Relaxed crystal structures

K2Sr3Ti4O11F2 (I4/mmm), relaxed in r2SCAN+rVV10:
{"group": "I4/mmm", "cell": {"a": 3.888, "c": 36.653}, "sites": [["Sr", "2b", 0, 0, 0.5], ["Sr", "4e", 0, 0, 0.3924], ["K", "4e", 0, 0, 0.2869], ["Ti", "4e", 0, 0, 0.053], ["Ti", "4e", 0, 0, 0.1583], ["O", "2a", 0, 0, 0], ["O", "8g", 0, 0.5, 0.0532], ["O", "4e", 0, 0, 0.1065], ["O", "8g", 0, 0.5, 0.1588], ["F", "4e", 0, 0, 0.2146]]}

Cs2Sr3Ti4O11F2 (I4/mmm), relaxed in r2SCAN+rVV10:
{"group": "I4/mmm", "cell": {"a": 3.921, "c": 38.655}, "sites": [["Sr", "2b", 0, 0, 0.5], ["Sr", "4e", 0, 0, 0.3981], ["Cs", "4e", 0, 0, 0.2881], ["Ti", "4e", 0, 0, 0.05], ["Ti", "4e", 0, 0, 0.1491], ["O", "2a", 0, 0, 0], ["O", "8g", 0, 0.5, 0.0502], ["O", "4e", 0, 0, 0.1005], ["O", "8g", 0, 0.5, 0.1499], ["F", "4e", 0, 0, 0.2024]]}

Cs2Sr3Ti4O11F2 (Fmm2), relaxed in r2SCAN+rVV10:
{"group": "Fmm2", "cell": {"a": 38.505, "b": 5.57, "c": 5.589}, "sites": [["Sr", "4a", 0, 0, 0.504], ["Sr", "8d", 0.3982, 0, 0.004], ["Cs", "8d", 0.2881, 0, -0.0086], ["Ti", "8d", 0.05, 0, 0.0087], ["Ti", "8d", 0.1493, 0, 0.0117], ["O", "4a", 0, 0, 0.9823], ["O", "16e", 0.0502, 0.2489, 0.2345], ["O", "8d", 0.1005, 0, 0.982], ["O", "16e", 0.15, 0.2478, 0.2322], ["F", "8d", 0.2025, 0, 0.9874]]}

K2Sr4Ti5O14Cl2 (Fmm2), relaxed in r2SCAN+rVV10:
{"group": "Fmm2", "cell": {"a": 46.507, "b": 5.576, "c": 5.594}, "sites": [["Sr", "8d", 0.4583, 0, 0.004], ["Sr", "8d", 0.3742, 0, 0.0041], ["K", "8d", 0.2907, 0, 0.9924], ["Ti", "4a", 0, 0, 0.0081], ["Ti", "8d", 0.0829, 0, 0.0088], ["Ti", "8d", 0.165, 0, 0.0126], ["O", "8c", 0, 0.2488, 0.2349], ["O", "8d", 0.0416, 0, 0.982], ["O", "16e", 0.0831, 0.2487, 0.2343], ["O", "8d", 0.1247, 0, 0.9813], ["O", "16e", 0.1654, 0.2472, 0.2316], ["Cl", "8d", 0.2213, 0, 0.9904]]}

Cs2Sr3Ti4O11(OH)2 (Fmm2), relaxed in r2SCAN+rVV10:
{"group": "Fmm2", "cell": {"a": 38.711, "b": 5.635, "c": 5.723}, "sites": [["Sr", "4a", 0, 0, 0.504], ["Sr", "8d", 0.4, 0, 0.0025], ["Cs", "8d", 0.2939, 0, 0.9757], ["Ti", "8d", 0.0492, 0, 0.0082], ["Ti", "8d", 0.147, 0, 0.0091], ["O", "4a", 0, 0, 0.9659], ["O", "16e", 0.0494, 0.2463, 0.2228], ["O", "8d", 0.0989, 0, 0.9664], ["O", "16e", 0.1472, 0.2453, 0.2219], ["O", "8d", 0.2013, 0, 1.005], ["H", "8d", 0.2179, 0, 0.8829]]}

Cs2K2Sr2Ti3Ta2O14F2 (Fmm2), relaxed in r2SCAN+rVV10:
{"group": "Fmm2", "cell": {"a": 47.327, "b": 5.58, "c": 5.592}, "sites": [["Sr", "8d", 0.4585, 0, 0.004], ["K", "8d", 0.3786, 0, -0.0063], ["Cs", "8d", 0.2807, 0, 0.9898], ["Ti", "4a", 0, 0, 0.009], ["Ti", "8d", 0.0807, 0, 0.012], ["Ta", "8d", 0.1645, 0, -0.0097], ["O", "8c", 0, 0.2486, 0.2335], ["O", "8d", 0.0409, 0, 0.981], ["O", "16e", 0.0809, 0.2472, 0.2321], ["O", "8d", 0.1258, 0, 0.9887], ["O", "16e", 0.1695, 0.25, 0.2396], ["F", "8d", 0.211, 0, 0.9897]]}

Rb2Ba4Sr2Ti7O20Cl2 (Fmm2), relaxed in r2SCAN+rVV10:
{"group": "Fmm2", "cell": {"a": 62.836, "b": 5.713, "c": 5.75}, "sites": [["Sr", "8d", 0.4698, 0, 0.0104], ["Ba", "8d", 0.4081, 0, -0.0008], ["Ba", "8d", 0.3447, 0, -0.0018], ["Rb", "8d", 0.2805, 0, 0.9874], ["Ti", "4a", 0, 0, 0.0155], ["Ti", "8d", 0.0604, 0, 0.0149], ["Ti", "8d", 0.1231, 0, 0.0148], ["Ti", "8d", 0.1849, 0, 0.0165], ["O", "8c", 0, 0.2442, 0.2277], ["O", "8d", 0.0303, 0, 0.968], ["O", "16e", 0.06, 0.2436, 0.228], ["O", "8d", 0.0919, 0, 0.9799], ["O", "16e", 0.1232, 0.243, 0.2274], ["O", "8d", 0.1546, 0, 0.9791], ["O", "16e", 0.1857, 0.2414, 0.2218], ["Cl", "8d", 0.2272, 0, 0.9854]]}

Cs2Sr2HfTi2O8F2 (Fmm2), relaxed in r2SCAN+rVV10:
{"group": "Fmm2", "cell": {"a": 30.811, "b": 5.72, "c": 5.76}, "sites": [["Sr", "8d", 0.4313, 0, 0.01], ["Cs", "8d", 0.2971, 0, 0.9934], ["Hf", "4a", 0, 0, -0.0085], ["Ti", "8d", 0.1269, 0, 0.0231], ["O", "8c", 0, 0.2538, 0.2332], ["O", "8d", 0.0671, 0, 0.976], ["O", "16e", 0.1274, 0.2429, 0.23], ["F", "8d", 0.1928, 0, 0.9851]]}

Cs2Sr3Ti4O11F2 (Fmm2), relaxed in r2SCAN:
{"group": "Fmm2", "cell": {"a": 38.88, "b": 5.597, "c": 5.624}, "sites": [["Sr", "4a", 0, 0, 0.504], ["Sr", "8d", 0.399, 0, 0.0036], ["Cs", "8d", 0.2897, 0, -0.0116], ["Ti", "8d", 0.0496, 0, 0.0087], ["Ti", "8d", 0.1479, 0, 0.0113], ["O", "4a", 0, 0, 0.9771], ["O", "16e", 0.0497, 0.2481, 0.2298], ["O", "8d", 0.0996, 0, 0.9771], ["O", "16e", 0.1486, 0.2468, 0.2277], ["F", "8d", 0.2008, 0, 0.9837]]}

Cs2Sr3Ti4O11F2 (Fmm2), relaxed in r2SCAN+rVV10:
{"group": "Fmm2", "cell": {"a": 40.298, "b": 5.519, "c": 5.527}, "sites": [["Sr", "4a", 0, 0, 0.504], ["Sr", "8d", 0.3935, 0, -0.0057], ["Cs", "8d", 0.2846, 0, 0.9922], ["Ti", "8d", 0.0472, 0, 0.0106], ["Ti", "8d", 0.1557, 0, -0.0074], ["O", "4a", 0, 0, 0.9856], ["O", "16e", 0.0483, 0.2497, 0.2341], ["F", "8d", 0.0961, 0, 0.9851], ["O", "16e", 0.145, 0.2495, 0.2418], ["O", "8d", 0.1985, 0, 0.9921]]}

Cs2Sr3Ti4O11F2 (Amm2), relaxed in r2SCAN+rVV10:
{"group": "Amm2", "cell": {"a": 38.504, "b": 5.57, "c": 5.589}, "sites": [["Ti", "2a", 0, 0, 0.0087], ["O", "4d", 0, 0.2488, 0.2328], ["O", "4c", 0.0503, 0, 0.9808], ["Sr", "4c", 0.0514, 0, 0.5033], ["Ti", "4c", 0.0991, 0, 0.0111], ["O", "8f", 0.0997, 0.2478, 0.2311], ["F", "4c", 0.1523, 0, 0.9864], ["Cs", "4c", 0.1617, 0, 0.4905], ["Cs", "4c", 0.2379, 0, 0.9905], ["F", "4c", 0.2472, 0, 0.4865], ["O", "8f", 0.2998, 0.2478, 0.7313], ["Ti", "4c", 0.3005, 0, 0.5108], ["Sr", "4c", 0.3479, 0, 0.003], ["O", "4c", 0.3493, 0, 0.4811], ["O", "8f", 0.3996, 0.2489, 0.7337], ["Ti", "4c", 0.3998, 0, 0.5075], ["Sr", "4c", 0.4496, 0, 0.0028], ["O", "4c", 0.4498, 0, 0.4816], ["Ti", "2b", 0.5, 0, 0.5068], ["O", "4e", 0.5, 0.2489, 0.7343]]}
